Relaxed surfaces of Ba3Fe3TaSi2O14 (P321)

Miller indices refer to the conventional cell with roughly a = 8.7 Å, c = 5.3 Å. A slab's termination, or an adsorbate's site, needn't be the most stable one. Unless it was free, the lattice is the bulk crystal's, which may come from another functional.

A (10-10) slab (3 Ba, 3 Fe, 14 O, 2 Si and 1 Ta atoms, net moment 5 μB), relaxed in r2SCAN with the first 9 atoms held:
23
Lattice="5.2301 0 0 0.002 8.5859 0 0 0 23.6016" pbc="T T F"
O 1.85 7.617 10.483
O 4.052 2.889 11.047
O 4.073 5.678 10.963
Ba 0.001 0.592 11.798
Ta 0.002 4.3 11.801
Fe 2.622 6.475 11.804
O 1.172 2.885 12.562
O 1.183 5.66 12.644
O 3.388 7.628 13.116
O 2.209 7.661 7.925
Ba 0.076 6.502 8.602
Si 2.62 8.442 9.253
O 1.943 1.382 9.467
O 4.191 8.507 9.541
O 1.138 4.269 10.16
Fe 2.348 2.908 10.302
Fe 2.88 2.918 13.297
O 4.092 4.278 13.438
O 3.284 1.389 14.132
O 1.044 8.507 14.057
Si 2.614 8.449 14.348
Ba 5.16 6.506 14.999
O 3.026 7.667 15.675

A (10-10) slab with OH added as an adsorbate (3 Ba, 3 Fe, 1 H, 15 O, 2 Si and 1 Ta atoms, net moment 4 μB), relaxed in r2SCAN with the first 13 atoms held:
25
Lattice="5.2301 0 0 0.002 8.5859 0 0 0 23.6016" pbc="T T F"
O 2.209 7.661 6.675
Ba 0.076 6.502 7.352
Si 2.62 8.442 8.003
O 1.943 1.382 8.217
O 4.191 8.507 8.291
O 1.138 4.269 8.91
Fe 2.348 2.908 9.052
O 1.85 7.617 9.233
O 4.073 5.678 9.713
O 4.052 2.889 9.797
Ba 0.001 0.592 10.548
Ta 0.002 4.3 10.551
Fe 2.622 6.475 10.554
O 1.469 2.855 10.952
O 1.199 5.627 11.365
O 3.492 7.457 11.823
O 4.198 4.161 12.181
Fe 2.694 3.027 12.439
O 3.309 1.308 12.725
O 1.149 8.314 12.799
Si 2.732 8.383 13.021
Ba 0.117 6.184 13.763
O 1.735 3.769 13.888
H 1.364 3.068 14.437
O 3.236 7.639 14.35

A (10-10) slab (3 Ba, 3 Fe, 14 O, 2 Si and 1 Ta atoms, net moment 5 μB), relaxed in r2SCAN with the first 13 atoms held:
23
Lattice="5.2301 0 0 0.002 8.5859 0 0 0 23.6016" pbc="T T F"
O 2.209 7.661 6.675
Ba 0.076 6.502 7.352
Si 2.62 8.442 8.003
O 1.943 1.382 8.217
O 4.191 8.507 8.291
O 1.138 4.269 8.91
Fe 2.348 2.908 9.052
O 1.85 7.617 9.233
O 4.073 5.678 9.713
O 4.052 2.889 9.797
Ba 0.001 0.592 10.548
Ta 0.002 4.3 10.551
Fe 2.622 6.475 10.554
O 1.428 2.786 10.949
O 1.238 5.523 11.421
O 3.534 7.502 11.822
Fe 3.003 2.819 11.905
O 4.236 4.143 12.239
O 1.168 8.377 12.711
O 3.377 1.295 12.776
Si 2.734 8.356 13.026
Ba 0.043 6.428 13.751
O 3.141 7.615 14.378

A (10-10) slab (3 Ba, 3 Fe, 14 O, 2 Si and 1 Ta atoms, net moment 5 μB), relaxed in HSE06+D4 with the first 13 atoms held:
23
Lattice="5.2301 0 0 0.002 8.5859 0 0 0 23.6016" pbc="T T F"
O 2.209 7.661 6.675
Ba 0.076 6.502 7.352
Si 2.62 8.442 8.003
O 1.943 1.382 8.217
O 4.191 8.507 8.291
O 1.138 4.269 8.91
Fe 2.348 2.908 9.052
O 1.85 7.617 9.233
O 4.073 5.678 9.713
O 4.052 2.889 9.797
Ba 0.001 0.592 10.548
Ta 0.002 4.3 10.551
Fe 2.622 6.475 10.554
O 1.426 2.789 10.949
O 1.238 5.515 11.413
O 3.548 7.509 11.801
Fe 2.999 2.817 11.901
O 4.23 4.139 12.227
O 1.18 8.372 12.677
O 3.378 1.299 12.764
Si 2.743 8.357 13.002
Ba 0.042 6.447 13.711
O 3.142 7.609 14.349

A (10-10) slab with OH added as an adsorbate (3 Ba, 3 Fe, 1 H, 15 O, 2 Si and 1 Ta atoms, net moment 4 μB), relaxed in HSE06+D4 with the first 13 atoms held:
25
Lattice="5.2301 0 0 0.002 8.5859 0 0 0 23.6016" pbc="T T F"
O 2.209 7.661 6.675
Ba 0.076 6.502 7.352
Si 2.62 8.442 8.003
O 1.943 1.382 8.217
O 4.191 8.507 8.291
O 1.138 4.269 8.91
Fe 2.348 2.908 9.052
O 1.85 7.617 9.233
O 4.073 5.678 9.713
O 4.052 2.889 9.797
Ba 0.001 0.592 10.548
Ta 0.002 4.3 10.551
Fe 2.622 6.475 10.554
O 1.428 2.852 11.008
O 1.223 5.596 11.402
O 3.467 7.486 11.937
O 4.186 4.23 12.204
Fe 2.681 3.118 12.413
O 3.288 1.393 12.798
O 1.106 8.382 12.872
Si 2.675 8.503 12.97
Ba 0.214 6.108 13.663
O 1.774 3.834 13.929
O 3.247 7.637 14.281
H 1.377 3.12 14.432
